Relaxed surfaces of ScNi3 (R-3m)

Miller indices refer to the conventional cell with roughly a = 4.8 Å, c = 23.5 Å. A slab's termination, or an adsorbate's site, needn't be the most stable one. Unless it was free, the lattice is the bulk crystal's, which may come from another functional.

A (0001) slab (18 Ni and 6 Sc atoms, net moment 3.9 μB), relaxed in r2SCAN with the first 11 atoms held:
24
Lattice="4.7726 0 0 -2.3863 4.1332 0 0 0 28.6273" pbc="T T F"
Ni 2.386 0.013 11.368
Ni 1.204 2.06 11.368
Ni 3.568 2.06 11.368
Sc 0 0 13.329
Ni 2.386 1.378 13.337
Ni 0 2.755 13.321
Ni -1.182 2.073 15.29
Ni 1.182 2.073 15.29
Ni 0 4.12 15.29
Sc 0 0 16.605
Ni 2.386 1.378 17.249
Ni 0 1.364 7.547
Ni -1.205 3.451 7.547
Ni 1.205 3.451 7.547
Sc 2.386 1.378 8.691
Ni 0 2.755 9.431
Sc 0 0 10.019
Sc 0 2.755 17.825
Ni 1.182 0.683 19.219
Ni 3.59 0.683 19.219
Ni 2.386 2.768 19.219
Sc 0 2.755 20.987
Ni 0 0 21.172
Ni 2.386 1.378 21.159

A (0001) slab (36 Ni and 12 Sc atoms, net moment 10.3 μB), relaxed in r2SCAN:
48
Lattice="4.7726 0 0 0 8.2663 0 0 0 30.5797" pbc="T T F"
Ni 0 8.242 7.538
Sc 2.386 1.334 8.115
Sc 0 5.541 8.178
Ni 0 1.397 9.404
Ni 1.195 3.454 9.415
Ni 3.578 3.454 9.415
Ni 2.386 5.502 9.444
Ni 1.201 7.564 9.439
Ni 3.571 7.564 9.439
Ni 0 0.016 11.371
Sc 2.386 1.37 11.363
Ni 0 2.761 11.355
Ni 2.386 4.12 11.36
Sc 0 5.518 11.387
Ni 2.386 6.881 11.377
Ni 0 1.371 13.327
Ni 1.201 3.45 13.325
Ni 3.572 3.45 13.325
Ni 2.386 5.498 13.331
Ni 1.183 7.583 13.331
Ni 3.59 7.583 13.331
Sc 2.386 1.379 14.636
Sc 0 5.51 14.642
Ni 0 2.756 15.289
Ni 2.386 6.888 15.291
Sc 2.386 4.134 15.937
Sc 0 8.265 15.943
Ni 1.204 2.061 17.249
Ni 3.569 2.061 17.249
Ni 0 4.146 17.249
Ni 2.386 0.007 17.253
Ni 1.186 6.194 17.254
Ni 3.587 6.194 17.254
Sc 0 0.008 19.217
Ni 2.386 1.361 19.209
Ni 0 2.763 19.203
Sc 2.386 4.126 19.193
Ni 0 5.524 19.22
Ni 2.386 6.883 19.224
Ni 1.185 2.08 21.14
Ni 3.588 2.08 21.14
Ni 0 4.142 21.136
Ni 1.192 6.19 21.165
Ni 3.581 6.19 21.165
Ni 2.386 8.247 21.176
Sc 2.386 4.103 22.402
Sc 0 0.044 22.464
Ni 2.386 1.402 23.042

A (10-11) slab (54 Ni and 18 Sc atoms, net moment 11.8 μB), relaxed in r2SCAN:
72
Lattice="8.31 0 0 2.741 9.1431 0 0 0 27.1123" pbc="T T F"
Ni 7.174 2.609 7.838
Ni 8.682 7.586 7.838
Sc 2.76 9.14 7.905
Sc 5.107 0.945 8.013
Sc 6.526 5.536 8.085
Ni 0.945 2.256 8.943
Ni 2.307 6.745 8.962
Ni 2.526 0.513 9.176
Ni 3.226 2.718 9.214
Ni 3.967 5.096 9.195
Ni 4.598 7.319 9.15
Ni 5.514 3.314 9.401
Ni 6.887 7.917 9.398
Ni 7.776 3.915 9.79
Ni 8.453 6.174 9.79
Ni 7.118 1.594 9.886
Ni 9.172 8.471 9.885
Ni 1.798 4.454 10.033
Ni 3.217 8.985 10.28
Sc 4.464 1.152 10.95
Sc 5.826 5.729 10.96
Ni 3.9 3.824 11.174
Ni 5.321 8.359 11.187
Sc 1.39 2.093 11.538
Sc 2.749 6.627 11.552
Ni 8.522 4.921 11.81
Ni 7.132 0.351 11.887
Sc 6.582 3.014 12.082
Sc 7.962 7.573 12.088
Ni 2.278 4.302 12.875
Ni 3.657 8.864 12.878
Ni 3.216 0.267 13.204
Ni 3.908 2.579 13.192
Ni 4.59 4.84 13.216
Ni 5.284 7.148 13.229
Ni 5.525 0.835 13.556
Ni 6.896 5.406 13.556
Ni 7.835 1.402 13.908
Ni 8.508 3.665 13.883
Ni 9.202 5.972 13.897
Ni 9.884 8.233 13.92
Ni 1.825 1.948 14.235
Ni 3.204 6.511 14.238
Sc 5.83 3.24 15.025
Sc 7.209 7.798 15.03
Ni 3.919 1.318 15.226
Ni 5.27 5.891 15.302
Sc 2.733 4.185 15.56
Sc 4.091 8.72 15.575
Ni 8.47 2.454 15.925
Ni 9.892 6.988 15.938
Sc 6.587 0.517 16.162
Sc 7.966 5.084 16.153
Ni 2.265 1.828 16.832
Ni 3.684 6.359 17.08
Ni 3.933 0.075 17.226
Ni 4.62 2.341 17.227
Ni 5.339 4.639 17.322
Ni 6.016 6.898 17.322
Ni 6.905 2.895 17.715
Ni 8.278 7.499 17.712
Ni 8.525 1.156 17.937
Ni 9.824 5.717 17.918
Ni 10.566 8.095 17.898
Ni 9.194 3.493 17.962
Ni 3.175 4.068 18.15
Ni 4.537 8.557 18.169
Sc 7.266 5.277 19.027
Sc 5.944 0.724 19.099
Sc 2.722 1.673 19.207
Ni 5.11 3.227 19.274
Ni 6.617 8.203 19.274

A (01-12) slab (27 Ni and 9 Sc atoms, net moment 6.5 μB), relaxed in r2SCAN:
36
Lattice="4.7726 0 0 0 8.31 0 0 0 25.3098" pbc="T T F"
Ni 1.241 1.074 7.572
Ni 3.532 1.074 7.572
Sc 2.386 3.787 7.62
Ni 0 7.342 7.651
Ni 0 5.13 8.103
Ni 0 2.778 8.657
Sc 2.386 6.979 8.878
Ni 0 0.48 9.478
Sc 2.386 1.736 9.846
Ni 1.217 4.379 9.984
Ni 3.556 4.379 9.984
Ni 0 6.454 10.079
Ni 2.386 6.013 11.36
Ni 1.183 8.095 11.388
Ni 3.59 8.095 11.388
Sc 0 2.49 11.554
Ni 2.386 3.729 11.96
Ni 2.386 1.414 12.655
Sc 0 5.569 12.655
Ni 2.386 7.409 13.35
Sc 0 0.338 13.756
Ni 1.183 3.043 13.922
Ni 3.59 3.043 13.922
Ni 2.386 5.125 13.95
Ni 0 4.684 15.231
Ni 1.217 6.759 15.326
Ni 3.556 6.759 15.326
Sc 2.386 1.092 15.464
Ni 0 2.348 15.832
Sc 2.386 4.159 16.432
Ni 0 0.05 16.653
Ni 0 6.009 17.207
Ni 1.241 1.754 17.738
Ni 3.532 1.754 17.738
Ni 0 3.796 17.658
Sc 2.386 7.351 17.69

A (02-21) slab (45 Ni and 15 Sc atoms, net moment 10.2 μB), relaxed in r2SCAN with the first 20 atoms held:
60
Lattice="4.7726 0 0 -2.3863 15.7401 0 0 0 24.8509" pbc="T T F"
Sc 0 15.378 10.538
Ni 0 1.59 10.722
Ni -1.182 9.462 10.703
Ni 1.182 9.462 10.703
Sc 2.386 2.902 10.825
Ni 2.386 7.456 11.225
Ni 2.386 11.353 11.567
Ni 2.386 15.249 11.91
Sc 0 4.064 12.31
Ni 2.386 5.375 12.412
Ni -1.182 13.244 12.431
Ni 1.182 13.244 12.431
Sc 0 7.327 12.597
Ni 1.182 1.411 12.762
Ni 3.59 1.411 12.762
Ni 2.386 9.28 12.781
Sc 0 10.591 12.883
Ni 0 15.145 13.284
Ni 2.386 3.302 13.626
Ni 2.386 7.199 13.968
Ni 0 11.617 7.636
Ni 0 15.573 8.144
Sc 2.386 4.29 8.172
Ni 0 5.805 8.336
Ni -1.188 13.514 8.351
Ni 1.188 13.514 8.351
Ni 1.224 1.79 8.725
Ni 3.549 1.79 8.725
Sc 2.386 7.606 8.749
Ni 0 9.594 8.673
Sc 2.386 10.992 8.686
Ni 2.386 15.477 8.959
Ni 0 3.688 9.43
Ni 0 7.553 9.887
Sc 0 12.083 10.249
Ni 1.217 5.524 10.339
Ni 3.556 5.524 10.339
Ni 2.386 13.443 10.35
Sc 2.386 11.772 14.375
Ni 1.196 5.166 14.52
Ni 3.576 5.166 14.52
Ni 0 13.083 14.483
Sc 2.386 15.042 14.604
Ni 2.386 1.229 14.836
Sc 0 2.578 14.928
Ni -1.212 9.123 14.861
Ni 1.212 9.123 14.861
Ni 0 7.061 15.34
Ni 0 10.98 15.768
Ni 0 14.968 16.237
Sc 2.386 7.048 16.438
Sc 2.386 3.661 16.514
Ni 0 4.944 16.517
Ni -1.225 12.896 16.468
Ni 1.225 12.896 16.468
Ni 1.176 1.206 16.814
Ni 3.596 1.206 16.814
Ni 0 8.853 16.862
Sc 2.386 10.366 17.012
Ni 2.386 14.872 17.018

A (10-14) slab (36 Ni and 12 Sc atoms, net moment 8.7 μB), relaxed in r2SCAN:
48
Lattice="4.7726 0 0 0 9.583 0 0 0 28.039" pbc="T T F"
Sc 0 6.792 7.621
Ni 0 3.928 7.916
Ni 0 1.645 7.957
Ni 1.194 9.201 8.448
Ni 3.579 9.201 8.448
Ni 2.386 7.247 8.911
Sc 2.386 2.538 9.001
Ni 1.183 5.263 9.455
Ni 3.59 5.263 9.455
Ni 0 0.838 10.085
Ni 0 3.27 10.127
Sc 0 7.542 10.451
Sc 2.386 9.373 10.844
Ni 2.386 4.05 11.186
Ni 2.386 6.436 11.181
Ni 1.206 2.042 11.785
Ni 3.567 2.042 11.785
Ni 0 0.04 12.342
Sc 0 4.853 12.323
Ni 1.206 7.61 12.875
Ni 3.567 7.61 12.875
Ni 2.386 5.611 13.445
Ni 2.386 3.225 13.452
Sc 2.386 0.296 13.833
Sc 0 2.157 14.206
Ni 0 6.424 14.594
Ni 0 8.811 14.587
Ni 1.18 4.426 15.164
Ni 3.592 4.426 15.164
Ni 2.386 2.412 15.697
Sc 2.386 7.182 15.716
Ni 1.181 0.411 16.254
Ni 3.592 0.411 16.254
Ni 0 5.6 16.858
Ni 0 7.985 16.853
Sc 0 2.662 17.195
Sc 2.386 4.493 17.588
Ni 2.386 8.765 17.912
Ni 2.386 1.615 17.954
Ni 1.203 6.772 18.584
Ni 3.569 6.772 18.584
Sc 0 9.498 19.038
Ni 0 4.788 19.128
Ni 1.192 2.835 19.591
Ni 3.58 2.835 19.591
Ni 2.386 0.807 20.082
Ni 2.386 8.107 20.123
Sc 2.386 5.244 20.418

A (01-15) slab (72 Ni and 24 Sc atoms, net moment 16.8 μB), relaxed in r2SCAN:
96
Lattice="9.5451 0 0 2.3863 10.4363 0 0 0 27.3195" pbc="T T F"
Ni 3.586 7.632 7.847
Ni 10.731 7.629 7.849
Sc 2.388 10.209 7.844
Ni 5.915 7.57 7.851
Ni 8.405 7.567 7.853
Sc 4.788 5.269 8.296
Sc 9.527 5.272 8.287
Ni 4.797 9.491 8.604
Ni 9.52 9.496 8.598
Ni 2.237 1.481 8.809
Ni 7.304 1.501 8.817
Ni 2.41 3.764 9.024
Ni 7.138 3.79 9.02
Ni 2.387 6.171 9.211
Ni 7.157 6.225 9.248
Sc 4.769 2.334 9.492
Ni 7.16 8.709 9.479
Sc 9.549 2.47 9.691
Ni 2.384 8.534 9.669
Ni 1.196 0.086 10.348
Ni 8.35 0.089 10.343
Ni 3.561 0.159 10.326
Ni 5.983 0.161 10.323
Sc 4.805 7.649 10.524
Sc 9.512 7.645 10.522
Ni 1.175 4.861 10.762
Ni 3.605 4.852 10.757
Ni 5.937 4.857 10.759
Ni 8.375 4.865 10.765
Sc 2.419 2.513 11.476
Sc 7.127 2.519 11.469
Ni 2.394 6.768 11.576
Ni 7.152 6.773 11.587
Ni 7.16 9.176 11.839
Ni 2.385 9.173 11.941
Ni 4.773 1.14 12.127
Ni 9.545 1.132 12.134
Ni 4.766 3.528 12.345
Ni 9.552 3.525 12.345
Ni 4.773 5.88 12.615
Ni 9.545 5.882 12.613
Sc 9.54 10.148 12.72
Sc 4.778 10.153 12.732
Ni 3.57 7.784 13.405
Ni 5.978 7.807 13.388
Ni 8.337 7.805 13.39
Ni 10.75 7.781 13.407
Sc 2.384 4.978 13.666
Sc 7.161 4.982 13.653
Ni 1.208 2.155 13.93
Ni 3.568 2.153 13.932
Ni 5.975 2.176 13.915
Ni 8.34 2.179 13.913
Sc 2.392 10.248 14.6
Sc 7.154 10.243 14.588
Ni 4.772 4.08 14.704
Ni 9.545 4.079 14.707
Ni 4.779 6.432 14.974
Ni 9.538 6.435 14.975
Ni 4.773 8.82 15.192
Ni 9.545 8.829 15.185
Ni 7.16 0.787 15.379
Ni 2.385 0.784 15.481
Ni 2.394 3.187 15.732
Ni 7.151 3.192 15.744
Sc 7.126 7.447 15.844
Sc 2.418 7.441 15.851
Ni 1.17 5.095 16.555
Ni 3.608 5.103 16.56
Ni 5.94 5.108 16.563
Ni 8.371 5.099 16.557
Sc 4.74 2.311 16.795
Sc 9.579 2.315 16.797
Ni 3.562 9.8 16.997
Ni 5.984 9.801 16.993
Ni 8.349 9.874 16.971
Ni 10.741 9.871 16.977
Sc 9.541 7.49 17.628
Ni 7.161 1.426 17.65
Ni 2.386 1.251 17.841
Sc 4.776 7.626 17.828
Ni 2.388 3.735 18.072
Ni 7.158 3.789 18.108
Ni 2.407 6.17 18.299
Ni 7.135 6.196 18.296
Ni 2.242 8.459 18.503
Ni 7.308 8.479 18.511
Ni 4.748 0.469 18.716
Ni 9.57 0.464 18.721
Sc 4.757 4.691 19.023
Sc 9.563 4.688 19.033
Ni 5.959 2.328 19.472
Ni 8.359 2.331 19.471
Ni 1.14 2.393 19.467
Ni 3.63 2.39 19.469
Sc 9.544 10.187 19.476

A (11-26) slab (54 Ni and 18 Sc atoms, net moment 12.4 μB), relaxed in r2SCAN:
72
Lattice="8.2663 0 0 2.7554 9.1783 0 0 0 27.129" pbc="T T F"
Ni 2.71 7.107 7.668
Sc 6.778 8.288 8.119
Ni 4.952 1.888 8.514
Ni 0.645 1.951 8.539
Ni 4.756 6.452 8.524
Ni 8.967 6.489 8.472
Ni 4.137 8.748 8.534
Ni 5.618 4.111 8.627
Ni 8.147 4.141 8.594
Sc 6.946 0.21 8.714
Sc 2.748 4.224 8.694
Ni 2.797 1.294 9.38
Ni 6.854 5.969 9.434
Sc 2.728 7.041 10.2
Ni 0.704 0.693 10.514
Ni 4.817 0.675 10.456
Ni 1.41 2.971 10.515
Ni 4.128 2.971 10.507
Ni 4.843 5.262 10.518
Ni 8.931 5.255 10.506
Ni 8.264 7.589 10.452
Sc 6.899 2.917 10.586
Sc 5.508 8.106 10.829
Ni 6.904 0.072 11.487
Ni 2.744 4.66 11.536
Sc 6.891 5.772 12.214
Sc 2.762 1.724 12.542
Ni 8.965 4.04 12.548
Ni 4.14 6.323 12.547
Ni 3.433 8.617 12.522
Ni 7.574 8.603 12.525
Ni 5.485 1.713 12.56
Ni 8.281 1.726 12.574
Ni 4.821 4.02 12.574
Sc 9.637 6.874 12.878
Ni 6.874 3.399 13.573
Ni 5.526 8.005 13.556
Sc 2.763 4.53 14.251
Ni 1.363 0.5 14.555
Ni 4.159 0.513 14.569
Sc 6.882 0.502 14.587
Ni 4.825 2.801 14.604
Ni 8.966 2.787 14.607
Ni 8.259 5.081 14.582
Ni 3.435 7.364 14.581
Ni 7.579 7.384 14.555
Sc 5.509 5.632 14.915
Ni 2.74 2.153 15.642
Ni 9.655 6.744 15.593
Sc 6.892 3.298 16.3
Sc 5.5 8.487 16.543
Ni 0.674 1.533 16.615
Ni 3.468 6.149 16.623
Ni 7.556 6.143 16.611
Ni 2.724 8.433 16.614
Ni 8.272 8.433 16.622
Ni 4.827 1.55 16.673
Ni 4.136 3.816 16.677
Sc 1.405 4.363 16.929
Ni 6.847 0.932 17.749
Ni 5.545 5.435 17.695
Sc 2.698 2.016 18.415
Sc 9.652 7.18 18.435
Ni 4.253 7.263 18.535
Ni 6.781 7.293 18.502
Ni 0.733 0.274 18.59
Ni 4.692 0.338 18.615
Ni 8.263 2.656 18.595
Ni 7.644 4.952 18.605
Ni 3.433 4.915 18.657
Sc 5.621 3.116 19.01
Ni 1.423 4.297 19.461

A (01-18) slab (45 Ni and 15 Sc atoms, net moment 11.3 μB), relaxed in r2SCAN with the first 21 atoms held:
60
Lattice="4.7726 0 0 0 13.5256 0 0 0 26.8773" pbc="T T F"
Ni 0 2.348 11.428
Ni 2.386 12.507 11.427
Ni 2.386 1.235 12.24
Ni 0 4.601 12.241
Ni 1.182 10.807 12.636
Ni 3.59 10.807 12.636
Sc 2.386 8.366 12.758
Sc 0 0.107 13.032
Ni 0 6.87 13.032
Sc 2.386 5.374 13.306
Ni 1.182 2.933 13.428
Ni 3.59 2.933 13.428
Ni 0 9.139 13.822
Ni 2.386 12.505 13.824
Ni 2.386 1.233 14.637
Ni 0 11.392 14.636
Ni 1.204 7.439 15.031
Ni 3.568 7.439 15.031
Sc 0 4.998 15.154
Ni 2.386 3.502 15.428
Sc 2.386 10.265 15.428
Ni 0 11.39 7.666
Sc 2.386 1.658 7.87
Ni 1.211 4.03 7.949
Ni 3.562 4.03 7.949
Ni 0 0.058 8.257
Sc 0 6.797 8.538
Sc 2.386 12.102 8.501
Ni 1.163 9.643 8.707
Ni 3.61 9.643 8.707
Ni 0 2.338 8.996
Ni 2.386 5.656 9.097
Ni 2.386 7.949 9.771
Ni 0 4.594 9.883
Ni 1.219 0.671 10.198
Ni 3.553 0.671 10.198
Sc 0 11.735 10.329
Sc 2.386 3.43 10.611
Ni 2.386 10.226 10.632
Sc 0 8.764 10.946
Ni 1.198 6.328 11.051
Ni 3.574 6.328 11.051
Sc 0 2.002 15.739
Ni 1.22 13.075 15.864
Ni 3.552 13.075 15.864
Ni 2.386 5.776 16.243
Ni 0 9.175 16.176
Ni 2.386 7.982 17.08
Ni 0 11.415 17.068
Ni 1.176 4.097 17.399
Ni 3.596 4.097 17.399
Sc 2.386 1.691 17.602
Sc 0 7.004 17.677
Ni 0 0.198 17.804
Ni 1.216 9.721 18.104
Ni 3.557 9.721 18.104
Sc 2.386 12.098 18.164
Ni 0 2.383 18.481
Ni 2.386 5.784 18.622
Ni 0 4.96 19.197

A (11-20) slab (45 Ni and 15 Sc atoms, net moment 9.7 μB), relaxed in r2SCAN:
60
Lattice="8.2663 0 0 2.7554 7.8399 0 0 0 26.8535" pbc="T T F"
Ni 2.196 1.885 7.643
Ni 6.004 1.992 7.654
Sc 4.079 3.364 8.578
Sc 7.004 4.451 8.611
Ni 8.235 2.011 8.676
Ni 1.428 3.903 8.749
Ni 6.963 0.015 8.779
Ni 2.769 5.868 8.831
Ni 4.037 7.823 8.77
Sc 4.11 0.148 8.912
Ni 4.923 5.847 9.683
Ni 8.91 5.876 9.764
Ni 2.058 1.955 9.915
Ni 6.21 1.975 9.893
Ni 5.52 3.93 10.999
Sc 2.788 4.564 11.049
Ni 6.916 5.855 10.974
Ni 5.522 0.004 11.069
Sc 8.266 0.01 11.076
Ni 4.119 1.998 11.07
Sc 8.282 3.274 11.067
Ni 5.512 7.82 11.072
Ni 4.825 5.872 12.2
Ni 8.955 5.864 12.178
Ni 2.079 1.954 12.267
Ni 6.2 1.985 12.282
Ni 1.394 0.002 13.436
Sc 4.133 0 13.427
Ni 1.378 3.92 13.427
Sc 6.881 4.574 13.401
Ni 2.77 5.887 13.395
Ni 9.628 7.838 13.417
Ni 8.252 1.953 13.458
Sc 4.141 3.266 13.452
Ni 4.821 5.855 14.571
Ni 8.943 5.886 14.587
Ni 2.067 1.976 14.675
Ni 6.197 1.968 14.653
Ni 5.51 0.019 15.782
Sc 8.234 3.276 15.804
Sc 2.74 4.566 15.787
Ni 6.902 5.842 15.784
Sc 2.756 7.83 15.778
Ni 5.5 7.836 15.784
Ni 4.106 1.985 15.879
Ni 5.502 3.91 15.854
Ni 8.964 5.885 16.938
Ni 4.812 5.865 16.961
Ni 2.112 1.963 17.09
Ni 6.099 1.993 17.171
Sc 6.912 7.691 17.942
Ni 8.253 1.972 18.023
Ni 6.985 0.017 18.084
Ni 9.594 3.937 18.105
Ni 4.059 7.825 18.075
Sc 4.018 3.389 18.242
Ni 2.787 5.829 18.177
Sc 6.942 4.476 18.276
Ni 5.018 5.847 19.2
Ni 8.826 5.955 19.21

A (11-23) slab (45 Ni and 15 Sc atoms, net moment 10.1 μB), relaxed in r2SCAN with the first 23 atoms held:
60
Lattice="8.2663 0 0 -1.3777 8.195 0 0 0 25.7569" pbc="T T F"
Ni 2.073 0.83 10.896
Ni 6.206 0.837 10.875
Ni 2.768 4.929 10.885
Ni 1.378 6.797 11.453
Ni 4.133 6.813 11.458
Sc 6.889 6.805 11.456
Ni 4.12 0.486 12.027
Ni 0.682 4.579 12.037
Ni 4.816 4.585 12.016
Sc 0 1.744 12.41
Ni 5.511 2.36 12.597
Sc 2.755 2.976 12.785
Ni 2.073 0.142 13.158
Ni 6.206 0.135 13.179
Ni 6.901 4.235 13.168
Ni 0 6.118 13.741
Sc 2.755 6.11 13.739
Ni 5.511 6.102 13.736
Ni 0.682 3.89 14.299
Ni 4.816 3.884 14.32
Ni 6.876 7.986 14.31
Sc 4.133 1.049 14.693
Ni 1.378 1.665 14.88
Ni 4.1 1.908 7.648
Ni 0.877 5.875 7.582
Ni 4.681 6.008 7.607
Sc -0.102 3.213 7.85
Ni 5.502 3.743 8.114
Sc 2.813 4.356 8.176
Ni 2.084 1.555 8.605
Ni 6.922 5.583 8.575
Ni 6.153 1.549 8.658
Ni -0.055 7.501 9.188
Sc 2.766 7.481 9.218
Ni 5.588 7.518 9.203
Ni -0.015 1.231 9.692
Ni 0.677 5.281 9.746
Ni 4.836 5.295 9.777
Sc 4.114 2.44 10.145
Ni 1.373 3.069 10.279
Sc 6.88 3.665 10.51
Sc 6.916 2.298 15.069
Ni 4.821 7.66 15.427
Ni 2.778 3.496 15.469
Ni 0.678 7.668 15.462
Sc 6.87 5.476 15.908
Ni 1.354 5.413 15.984
Ni 4.115 5.45 15.954
Ni 2.711 7.353 16.637
Ni 0.805 3.111 16.732
Ni 4.774 3.226 16.69
Sc -0.062 0.395 17.096
Ni 5.543 1.018 17.069
Sc 2.867 1.5 17.383
Ni 6.917 2.874 17.57
Ni 0.569 7.008 17.645
Ni 4.834 6.951 17.648
Sc 2.759 4.903 17.935
Ni -0.121 4.845 18.005
Ni 5.705 4.88 18.046

A (1 0 -1 10) slab (54 Ni and 18 Sc atoms, net moment 12.2 μB), relaxed in r2SCAN:
72
Lattice="4.7726 0 0 0 15.8517 0 0 0 26.727" pbc="T T F"
Sc 0 1.664 7.553
Ni 0 11.25 7.734
Ni 1.166 15.077 7.689
Ni 3.607 15.077 7.689
Ni 2.386 7.504 8.03
Ni 0 4.486 8.331
Sc 2.386 12.291 8.479
Ni 2.386 0.955 8.632
Ni 1.199 9.512 8.93
Ni 3.573 9.512 8.93
Ni 0 13.427 8.887
Sc 0 7.068 9.005
Sc 2.386 5.119 9.347
Ni 1.187 2.744 9.589
Ni 3.585 2.744 9.589
Ni 2.386 14.648 9.647
Ni 0 11.258 9.989
Ni 2.386 7.931 10.283
Sc 0 15.844 10.284
Ni 0 4.563 10.65
Ni 2.386 1.213 10.988
Ni 1.2 13.083 11.003
Ni 3.572 13.083 11.003
Sc 2.386 10.602 11.151
Sc 0 8.782 11.521
Ni 1.189 6.338 11.624
Ni 3.584 6.338 11.624
Ni 0 2.411 11.658
Ni 2.386 14.878 12.01
Sc 2.386 3.611 12.322
Ni 0 11.5 12.352
Ni 2.386 8.153 12.674
Ni 1.182 0.85 13.022
Ni 3.59 0.85 13.022
Ni 0 4.798 13.035
Sc 0 14.232 13.14
Sc 2.386 12.396 13.587
Ni 2.386 5.979 13.692
Ni 1.204 9.927 13.705
Ni 3.568 9.927 13.705
Ni 0 2.624 14.053
Sc 0 7.166 14.405
Ni 2.386 15.128 14.375
Ni 0 11.751 14.717
Ni 1.197 4.439 15.103
Ni 3.575 4.439 15.103
Ni 2.386 8.366 15.069
Sc 2.386 1.995 15.206
Sc 0 0.174 15.576
Ni 0 9.564 15.739
Ni 1.186 13.545 15.724
Ni 3.586 13.545 15.724
Ni 2.386 6.214 16.077
Ni 0 2.845 16.444
Sc 2.386 10.784 16.443
Ni 2.386 15.371 16.738
Ni 1.199 8.033 17.138
Ni 3.573 8.033 17.138
Ni 0 11.981 17.08
Sc 0 5.657 17.379
Sc 2.386 3.708 17.722
Ni 1.187 1.265 17.797
Ni 3.585 1.265 17.797
Ni 2.386 13.201 17.84
Ni 0 9.821 18.095
Sc 0 14.338 18.248
Ni 2.386 6.291 18.396
Ni 0 3.273 18.697
Ni 1.22 11.551 19.038
Ni 3.552 11.551 19.038
Ni 2.386 15.378 18.993
Sc 2.386 9.113 19.174

A (10-17) slab (72 Ni and 24 Sc atoms, net moment 15.6 μB), relaxed in r2SCAN:
96
Lattice="9.5451 0 0 -2.3863 12.4286 0 0 0 25.3286" pbc="T T F"
Ni -0.001 7.545 7.583
Ni 2.388 10.577 7.763
Ni 7.158 10.58 7.769
Ni 2.4 1.903 8.073
Ni 7.146 1.903 8.073
Ni 3.569 5.592 8.645
Ni 5.978 5.591 8.649
Ni 1.209 5.662 8.593
Ni 8.338 5.661 8.595
Sc 0.001 9.964 8.645
Sc 2.391 8.017 8.739
Sc 7.155 8.017 8.74
Sc 4.772 10.046 8.667
Ni 1.193 0.001 8.972
Sc 0 2.817 8.967
Sc 4.774 2.837 8.996
Ni 1.197 12.427 8.971
Ni 3.573 12.419 8.968
Ni 5.971 12.421 8.969
Ni 2.355 3.848 9.568
Ni 7.192 3.846 9.571
Ni 4.771 7.276 9.763
Ni 0.001 7.247 9.869
Ni 2.383 10.636 10.038
Ni 7.163 10.642 10.045
Ni 2.39 1.539 10.301
Ni 7.157 1.537 10.301
Ni 0.002 4.941 10.517
Ni 4.771 5.001 10.561
Ni -1.186 8.841 11.11
Ni 1.191 8.838 11.119
Ni 3.586 8.833 11.089
Ni 5.956 8.835 11.078
Sc 0 0.702 11.332
Sc 4.774 0.703 11.334
Sc 2.371 6.026 11.34
Sc 7.176 6.018 11.339
Sc 0.002 11.276 11.396
Sc 4.771 11.279 11.419
Ni 1.188 3.179 11.599
Ni 3.584 3.194 11.588
Ni 5.961 3.197 11.593
Ni 8.359 3.18 11.605
Ni 4.765 7.08 12.22
Ni 0.011 7.092 12.262
Ni 2.391 10.465 12.415
Ni 7.154 10.463 12.43
Ni 2.393 1.403 12.663
Ni 7.152 1.405 12.665
Ni 0.005 4.773 12.899
Ni 4.768 4.771 12.913
Ni 7.148 8.144 13.066
Ni 2.394 8.156 13.109
Ni 1.198 12.039 13.735
Ni 3.575 12.042 13.741
Ni -1.2 12.055 13.724
Ni 5.971 12.057 13.73
Sc 2.388 3.957 13.91
Sc 7.157 3.96 13.932
Sc 0 2.106 13.996
Sc 4.772 2.104 13.995
Sc -0.017 9.218 13.99
Sc 4.788 9.209 13.989
Ni -1.2 6.394 14.218
Ni 3.572 6.403 14.239
Ni 5.968 6.397 14.209
Ni 1.203 6.401 14.25
Ni 2.388 10.235 14.767
Ni 7.157 10.295 14.812
Ni 2.388 1.27 15.027
Ni 7.155 1.268 15.028
Ni -0.004 4.594 15.283
Ni 4.776 4.6 15.29
Ni 7.157 7.988 15.459
Ni 2.387 7.96 15.566
Ni -0.033 11.39 15.757
Ni 4.804 11.388 15.761
Sc 2.384 12.399 16.333
Ni 1.188 2.814 16.36
Ni 3.585 2.817 16.36
Ni 5.962 2.809 16.357
Ni 8.352 2.807 16.356
Sc 7.159 12.419 16.362
Sc 0.004 7.219 16.588
Sc 4.768 7.219 16.589
Sc 2.387 5.189 16.661
Sc 7.158 5.272 16.683
Ni -1.179 9.575 16.734
Ni 1.181 9.645 16.68
Ni 3.59 9.644 16.683
Ni 5.949 9.574 16.736
Ni 2.399 0.905 17.255
Ni 7.145 0.904 17.255
Ni 0.001 4.656 17.56
Ni 4.771 4.658 17.566
Ni 7.16 7.691 17.745
